Relaxed surfaces of Cd3Mg3Se4Te2 (P-4m2)

Miller indices refer to the conventional cell with roughly a = 4.4 Å, c = 18.4 Å. A slab's termination, or an adsorbate's site, needn't be the most stable one. Unless it was free, the lattice is the bulk crystal's, which may come from another functional.

A (100) slab (9 Cd, 9 Mg, 12 Se and 6 Te atoms), relaxed in r2SCAN+rVV10 with the first 12 atoms held:
36
Lattice="4.3851 0 0 0 18.4266 0 0 0 25.3429" pbc="T T F"
Cd 0 0 11.575
Se 2.193 1.486 11.575
Mg 0 5.853 11.575
Te 2.193 7.531 11.575
Mg 0 12.574 11.575
Se 2.193 13.95 11.575
Cd 2.193 2.974 13.768
Se 0 4.476 13.768
Mg 2.193 9.213 13.768
Te 0 10.896 13.768
Cd 2.193 15.452 13.768
Se 0 16.94 13.768
Te 2.193 7.64 6.937
Se 2.193 1.61 7.047
Se 2.193 14.08 7.032
Mg 0 12.95 7.544
Cd 0 0.417 7.733
Mg 0 6.302 7.75
Mg 2.193 9.16 9.248
Cd 2.193 2.917 9.322
Te 0 10.88 9.343
Cd 2.193 15.375 9.31
Se 0 16.882 9.434
Se 0 4.433 9.454
Se 2.193 1.392 15.88
Se 2.193 13.869 15.901
Mg 0 5.891 15.967
Te 2.193 7.592 16.02
Cd 0 18.333 16.047
Mg 0 12.487 16.092
Cd 2.193 3.372 17.556
Cd 2.193 15.828 17.609
Mg 2.193 9.711 17.764
Se 0 4.582 18.156
Se 0 17.012 18.31
Te 0 11.105 18.483

A (116) slab (15 Cd, 15 Mg, 20 Se and 10 Te atoms), relaxed in r2SCAN+rVV10:
60
Lattice="6.2015 0 0 0 26.1853 0 0 0 23.5189" pbc="T T F"
Te 4.543 6.402 6.893
Te 4.621 11.072 7.008
Se 4.756 15.292 7.292
Se 4.671 19.603 7.337
Se 4.515 1.895 7.358
Se 4.612 23.846 7.422
Mg 5.82 8.707 7.578
Mg 5.686 4.078 7.723
Mg 6.059 13.222 7.826
Cd 5.927 17.465 8.007
Cd 5.906 21.729 8.106
Cd 5.853 26.006 8.082
Mg 3.184 6.483 9.298
Te 1.654 8.79 9.404
Mg 3.287 11.05 9.432
Mg 3.122 1.882 9.49
Te 1.593 4.2 9.459
Se 1.728 13.108 9.521
Cd 3.318 15.248 9.484
Se 1.751 17.399 9.632
Cd 3.289 19.56 9.567
Se 1.708 21.695 9.749
Cd 3.254 23.856 9.667
Se 1.627 25.98 9.773
Se 4.741 10.928 11.603
Cd 0.132 13.078 11.645
Te 4.669 6.572 11.686
Mg 0.085 8.848 11.678
Se 4.786 15.236 11.726
Te 4.669 1.988 11.833
Mg 0.052 4.28 11.759
Cd 0.18 17.373 11.759
Se 4.786 19.51 11.793
Mg 0.085 25.898 11.841
Cd 0.132 21.668 11.874
Se 4.741 23.818 11.916
Se 1.627 8.766 13.746
Se 1.708 13.051 13.77
Cd 3.254 10.89 13.852
Se 1.751 17.347 13.886
Mg 3.122 6.679 14.029
Cd 3.289 15.186 13.952
Cd 3.318 19.498 14.035
Se 1.728 21.638 13.998
Te 1.593 4.361 14.06
Mg 3.287 23.696 14.087
Te 1.654 25.956 14.115
Mg 3.184 2.078 14.22
Cd 5.853 8.74 15.437
Cd 5.906 13.017 15.413
Cd 5.927 17.281 15.511
Mg 6.059 21.524 15.693
Mg 5.686 4.483 15.796
Mg 5.82 26.039 15.941
Se 4.612 10.9 16.097
Se 4.515 6.666 16.161
Se 4.671 15.143 16.182
Se 4.756 19.454 16.227
Te 4.621 23.674 16.511
Te 4.543 2.159 16.626

A (001) slab (6 Cd, 6 Mg, 8 Se and 4 Te atoms), relaxed in r2SCAN+rVV10:
24
Lattice="6.2015 0 0 0 6.2015 0 0 0 32.8066" pbc="T T F"
Cd 0 0 8.497
Se 1.734 1.734 8.603
Se 4.468 4.468 8.603
Cd 3.101 0 10.138
Cd 0 3.101 10.138
Se 4.677 1.525 11.665
Se 1.525 4.677 11.665
Mg 3.101 3.101 13
Mg 0 0 13.087
Te 1.568 1.568 14.72
Te 4.633 4.633 14.72
Mg 3.101 0 16.403
Mg 0 3.101 16.403
Te 4.669 1.532 18.086
Te 1.532 4.669 18.086
Mg 3.101 3.101 19.72
Mg 0 0 19.807
Se 1.576 1.576 21.142
Se 4.626 4.626 21.142
Cd 3.101 0 22.668
Cd 0 3.101 22.668
Se 4.835 1.367 24.203
Se 1.367 4.835 24.203
Cd 3.101 3.101 24.309

A (201) slab (15 Cd, 15 Mg, 20 Se and 10 Te atoms), relaxed in r2SCAN+rVV10 with the first 22 atoms held:
60
Lattice="4.3851 0 0 0 37.1132 0 0 0 25.0886" pbc="T T F"
Te 2.193 25.257 10.608
Mg 2.193 8.372 10.807
Te 0 10.042 11.006
Mg 0 30.265 11.204
Se 2.193 31.632 11.367
Cd 2.193 14.567 11.544
Se 0 16.044 11.72
Cd 0 36.077 11.896
Se 2.193 0.44 12.071
Cd 2.193 20.474 12.247
Se 0 21.965 12.425
Mg 0 4.776 12.587
Te 2.193 6.442 12.786
Mg 2.193 26.669 12.984
Te 0 28.34 13.183
Mg 0 11.449 13.382
Se 2.193 12.817 13.544
Cd 2.193 32.864 13.722
Se 0 34.342 13.897
Cd 0 17.261 14.073
Se 2.193 18.737 14.249
Cd 2.193 1.658 14.425
Se 0 16.859 7.185
Se 2.193 1.313 7.568
Cd 2.193 15.674 7.734
Se 0 22.618 8.043
Cd 0 0.099 8.072
Te 2.193 7.22 8.263
Cd 2.193 21.361 8.488
Te 0 29.136 8.655
Mg 0 5.791 8.878
Se 2.193 13.375 9.022
Mg 2.193 27.652 9.245
Se 0 34.952 9.399
Mg 0 12.224 9.469
Cd 0 17.762 9.702
Se 2.193 19.198 9.927
Cd 2.193 33.635 9.862
Cd 2.193 2.204 10.077
Se 0 3.676 10.28
Mg 0 23.597 10.413
Se 0 3.141 14.512
Mg 0 23.146 14.791
Te 2.193 24.816 15.028
Mg 2.193 7.812 15.325
Te 0 9.49 15.367
Mg 0 29.922 15.664
Se 2.193 31.258 15.707
Cd 0 36.111 15.799
Cd 2.193 14.309 16.002
Se 0 15.708 16.126
Cd 2.193 20.495 16.156
Mg 0 4.763 16.471
Se 2.193 0.135 16.561
Se 0 21.637 16.847
Mg 2.193 26.836 16.933
Mg 0 11.496 17.309
Te 2.193 5.986 17.41
Te 0 28.106 17.786
Se 2.193 12.47 17.927
